Relaxed structures: Pnma TiSi(001) on R-3m KDyS2(10-14)

6 cells of TiSi(001) on 4 of KDyS2(10-14), with [120] along [3-2-1-1]; the film is strained by +1.1% and −3.0% in the plane and +0.5% along its normal. The learned potential PET-MAD placed the film on the substrate, for up to three pairs of terminations. DFT then relaxed up to 6 Å on each side of the interface, with the rest of the substrate held and the rest of the film rigid, and the same atoms of each slab alone.

The interface (28 Dy, 28 K, 56 S, 60 Si and 60 Ti atoms), relaxed in r2SCAN+rVV10:
232
Lattice="4.0184 8.6279 0 -12.0551 8.6279 0 0 0 44.8" pbc="T T F"
K -8.031 5.969 6.629
K -4.013 5.969 6.629
K 0.006 5.969 6.629
S -10.043 8.453 6.624
S -6.025 8.453 6.624
S -2.007 8.453 6.624
S 2.012 8.453 6.624
K -8.031 14.597 6.629
Dy 0 1.564 7.008
S -2.008 3.482 6.976
Dy -8.037 10.192 7.008
Dy -4.018 10.192 7.008
Dy 0 10.192 7.008
S -10.044 12.11 6.976
S -6.026 12.11 6.976
S -2.008 12.11 6.976
S 0.001 1.685 9.653
Dy -2.01 3.602 9.724
K -10.044 7.853 9.726
K -6.026 7.853 9.726
K -2.007 7.853 9.726
K 2.011 7.853 9.726
S -8.036 10.313 9.653
S -4.018 10.313 9.653
S 0.001 10.313 9.653
Dy -10.046 12.23 9.724
Dy -6.028 12.23 9.724
Dy -2.01 12.23 9.724
S -4.019 5.452 9.903
S 0 5.452 9.903
S -8.037 14.08 9.903
S -4.019 14.08 9.903
S -2.009 3.582 12.502
S -10.046 12.21 12.502
S -6.028 12.21 12.502
S -2.009 12.21 12.502
K 0 1.142 12.682
Dy -4.018 5.456 12.682
Dy 0 5.456 12.682
K -8.037 9.77 12.682
K -4.018 9.77 12.682
K 0 9.77 12.682
Dy -8.037 14.084 12.682
Dy -4.018 14.084 12.682
S -10.046 7.329 12.863
S -6.028 7.329 12.863
S -2.009 7.329 12.863
S 2.009 7.329 12.863
S -4.018 5.454 15.435
S 0 5.454 15.435
S -8.037 14.082 15.435
S -4.018 14.082 15.435
K -2.009 3.013 15.616
Dy -10.046 7.327 15.616
Dy -6.028 7.327 15.616
Dy -2.009 7.327 15.616
Dy 2.009 7.327 15.616
K -10.046 11.641 15.616
K -6.028 11.641 15.616
K -2.009 11.641 15.616
S 0 0.573 15.797
S -8.037 9.201 15.797
S -4.018 9.201 15.797
S 0 9.201 15.797
S -10.046 7.325 18.369
S -6.028 7.325 18.369
S -2.009 7.325 18.369
S 2.009 7.325 18.369
Dy 0 0.571 18.55
K -4.018 4.885 18.55
K 0 4.885 18.55
Dy -8.037 9.199 18.55
Dy -4.018 9.199 18.55
Dy 0 9.199 18.55
K -8.037 13.513 18.55
K -4.018 13.513 18.55
S -2.009 2.444 18.731
S -10.046 11.072 18.731
S -6.028 11.072 18.731
S -2.009 11.072 18.731
S 0.041 0.574 21.292
S -8.02 9.206 21.316
S -4.074 9.199 21.334
S -0.003 9.194 21.287
Dy -2.03 11.041 21.416
K -6.067 15.367 21.403
Dy -1.978 2.417 21.455
S -4.005 4.319 21.542
K -6.006 6.751 21.505
K -1.984 6.774 21.522
K 1.996 6.768 21.507
Dy -6.065 11.11 21.506
Dy -10.005 11.089 21.556
S -4.033 12.958 21.557
S 0.034 4.298 21.703
S -8.067 12.949 21.824
S -2.073 11.091 24.05
S -1.973 2.386 24.143
Dy -4.011 4.169 24.194
Dy -4.058 13.011 24.224
K -7.895 8.489 24.304
K -12.017 8.622 24.297
Dy -0.044 4.323 24.448
S -6.027 11.233 24.427
S -5.992 14.83 24.373
S 1.659 6.413 24.549
K -0.2 8.845 24.507
S -9.907 11.104 24.527
S -2.211 6.144 24.622
K -4.101 8.662 24.605
Dy -8.046 13.143 24.742
S -6.019 5.906 24.927
Ti -5.95 4.462 27.02
Ti -2.525 5.767 27.016
Ti 0.941 7.013 27.01
Ti -5.421 11.493 27.009
Si -3.618 3.532 27.123
Si -9.62 7.864 27.118
Ti -8.821 10.182 27.061
Si -2.992 10.821 27.117
Si -6.361 9.266 27.206
Si -8.793 14.889 27.182
Si -0.208 4.847 27.265
Ti -7.966 17.202 27.371
Si -1.52 7.857 28.034
Si 1.715 9.283 27.99
Si -7.668 12.263 27.955
Si -4.262 13.582 28.009
Si -4.897 6.487 28.083
Si -11.036 10.777 28.136
Ti -1.427 3.01 28.343
Ti -7.441 7.37 28.299
Ti -4.032 8.879 28.288
Ti -0.746 10.281 28.297
Ti -6.631 14.592 28.347
Ti 1.988 4.485 28.399
Si -5.714 12.405 29.547
Ti -3.964 4.338 29.584
Si -6.383 5.24 29.555
Ti -0.604 5.757 29.611
Si -3.016 6.677 29.567
Ti 2.777 7.191 29.593
Si 0.337 8.079 29.56
Ti -9.999 8.657 29.624
Ti -6.651 10.09 29.598
Si -9.064 10.991 29.587
Ti -3.291 11.524 29.597
Si -0.386 0.92 29.677
Si -1.702 3.776 30.73
Si 1.656 5.226 30.749
Si -7.718 8.09 30.72
Ti -1.921 8.63 30.729
Si -4.371 9.53 30.716
Ti 1.372 10.061 30.744
Si -1.036 10.985 30.714
Ti -7.953 12.946 30.732
Ti -4.612 14.369 30.743
Si -7.04 15.285 30.743
Ti 0.744 2.879 30.782
Ti -5.278 7.184 30.752
Ti -6.042 4.496 32.04
Ti -2.693 5.932 32.041
Ti 0.651 7.368 32.047
Ti -8.72 10.242 32.049
Ti -5.368 11.681 32.038
Ti -0.009 0.166 32.081
Si -3.604 3.58 32.146
Si -0.256 5.018 32.146
Si -9.632 7.894 32.146
Si -6.283 9.332 32.146
Si -2.935 10.77 32.146
Si -8.962 15.084 32.146
Si -4.944 6.456 33.217
Si -1.596 7.894 33.217
Si 1.753 9.332 33.217
Si -10.972 10.77 33.217
Si -7.623 12.208 33.217
Si -4.274 13.646 33.217
Ti -1.344 3.047 33.293
Ti 2.004 4.485 33.293
Ti -7.372 7.361 33.293
Ti -4.023 8.799 33.293
Ti -0.674 10.237 33.293
Ti -6.702 14.551 33.293
Si -0.359 0.909 34.623
Ti -3.962 4.329 34.582
Si -6.387 5.223 34.623
Ti -0.613 5.766 34.582
Si -3.038 6.661 34.623
Ti 2.736 7.204 34.582
Si 0.311 8.099 34.623
Ti -9.989 8.643 34.582
Ti -6.64 10.081 34.582
Si -9.066 10.975 34.623
Ti -3.292 11.518 34.582
Si -5.717 12.413 34.623
Si -1.705 3.801 35.724
Si 1.643 5.239 35.724
Si -7.733 8.115 35.724
Si -4.384 9.553 35.724
Si -1.036 10.991 35.724
Si -7.063 15.305 35.724
Ti 0.723 2.897 35.751
Ti -5.305 7.211 35.751
Ti -1.956 8.649 35.751
Ti 1.393 10.087 35.751
Ti -7.984 12.963 35.751
Ti -4.635 14.401 35.751
Ti -0.028 0.187 37.035
Ti -6.055 4.501 37.035
Ti -2.707 5.939 37.035
Ti 0.642 7.377 37.035
Ti -8.734 10.253 37.035
Ti -5.386 11.691 37.035
Si -3.621 3.602 37.276
Si -0.273 5.04 37.276
Si -9.649 7.916 37.276
Si -6.3 9.354 37.276
Si -2.951 10.792 37.276
Si -8.979 15.106 37.276
Ti -1.27 2.874 38.125
Ti -7.298 7.188 38.125
Ti -3.949 8.626 38.125
Ti -0.6 10.064 38.125
Ti -9.977 12.94 38.125
Ti -6.628 14.378 38.125
Si -4.93 6.386 38.218
Si -1.581 7.824 38.218
Si 1.767 9.262 38.218
Si -10.958 10.7 38.218
Si -7.609 12.138 38.218
Si -4.26 13.576 38.218

The strained slab of Pnma TiSi(001) alone (60 Si and 60 Ti atoms), relaxed in r2SCAN+rVV10:
120
Lattice="4.0184 8.6279 0 -12.0551 8.6279 0 0 0 25.6" pbc="T T F"
Si -3.584 3.501 7.208
Si -0.236 4.939 7.208
Si -9.612 7.815 7.208
Si -6.263 9.253 7.208
Si -2.915 10.691 7.208
Si -8.942 15.005 7.208
Ti -5.946 4.302 7.308
Ti -2.598 5.74 7.308
Ti 0.751 7.178 7.308
Ti -11.974 8.616 7.308
Ti -8.625 10.054 7.308
Ti -5.277 11.492 7.308
Si -4.934 6.446 8.179
Si -1.586 7.883 8.18
Si 1.763 9.321 8.179
Si -10.962 10.759 8.179
Si -7.613 12.197 8.179
Si -4.265 13.635 8.179
Ti -1.37 3.076 8.433
Ti 1.979 4.514 8.433
Ti -7.398 7.39 8.434
Ti -4.049 8.828 8.433
Ti -0.701 10.266 8.433
Ti -6.728 14.58 8.433
Si -0.352 0.919 9.725
Ti -3.949 4.325 9.704
Si -6.38 5.233 9.725
Ti -0.6 5.763 9.704
Si -3.031 6.671 9.725
Ti 2.748 7.201 9.704
Si 0.318 8.109 9.725
Ti -9.976 8.639 9.704
Ti -6.628 10.077 9.704
Si -9.059 10.985 9.725
Ti -3.279 11.515 9.704
Si -5.71 12.423 9.725
Si -1.688 3.784 10.845
Si 1.66 5.222 10.845
Si -7.716 8.098 10.845
Si -4.367 9.536 10.845
Si -1.019 10.974 10.845
Si -7.046 15.288 10.845
Ti 0.744 2.88 10.868
Ti -5.284 7.194 10.868
Ti -1.935 8.632 10.868
Ti 1.414 10.07 10.868
Ti -7.963 12.946 10.868
Ti -4.614 14.384 10.868
Ti -0.006 0.177 12.174
Ti -6.034 4.491 12.174
Ti -2.685 5.929 12.174
Ti 0.664 7.367 12.174
Ti -8.713 10.243 12.174
Ti -5.364 11.681 12.174
Si -3.599 3.583 12.264
Si -0.25 5.021 12.264
Si -9.627 7.897 12.264
Si -6.278 9.335 12.264
Si -2.929 10.773 12.264
Si -8.957 15.087 12.264
Si -4.939 6.46 13.335
Si -1.59 7.898 13.335
Si 1.758 9.335 13.335
Si -10.966 10.774 13.335
Si -7.618 12.211 13.335
Si -4.269 13.649 13.335
Ti -1.339 3.05 13.411
Ti 2.01 4.488 13.411
Ti -7.366 7.364 13.411
Ti -4.018 8.802 13.411
Ti -0.669 10.24 13.411
Ti -6.697 14.554 13.411
Si -0.354 0.912 14.741
Ti -3.956 4.332 14.7
Si -6.381 5.226 14.741
Ti -0.607 5.77 14.7
Si -3.033 6.664 14.741
Ti 2.741 7.208 14.7
Si 0.316 8.102 14.741
Ti -9.984 8.646 14.7
Ti -6.635 10.084 14.7
Si -9.06 10.978 14.741
Ti -3.286 11.522 14.7
Si -5.712 12.416 14.741
Si -1.7 3.804 15.841
Si 1.649 5.242 15.841
Si -7.728 8.118 15.841
Si -4.379 9.556 15.841
Si -1.03 10.994 15.841
Si -7.058 15.308 15.841
Ti 0.728 2.901 15.869
Ti -5.299 7.215 15.869
Ti -1.951 8.653 15.869
Ti 1.398 10.091 15.869
Ti -7.978 12.967 15.869
Ti -4.63 14.405 15.869
Ti -0.022 0.19 17.153
Ti -6.05 4.504 17.153
Ti -2.701 5.942 17.153
Ti 0.647 7.38 17.153
Ti -8.729 10.256 17.153
Ti -5.38 11.694 17.153
Si -3.616 3.605 17.394
Si -0.267 5.043 17.394
Si -9.643 7.919 17.394
Si -6.295 9.357 17.394
Si -2.946 10.795 17.394
Si -8.974 15.109 17.394
Ti -1.265 2.877 18.243
Ti -7.292 7.191 18.243
Ti -3.944 8.629 18.243
Ti -0.595 10.067 18.243
Ti -9.971 12.943 18.243
Ti -6.622 14.381 18.243
Si -4.925 6.389 18.336
Si -1.576 7.827 18.336
Si 1.773 9.265 18.336
Si -10.952 10.703 18.336
Si -7.603 12.141 18.336
Si -4.255 13.579 18.336
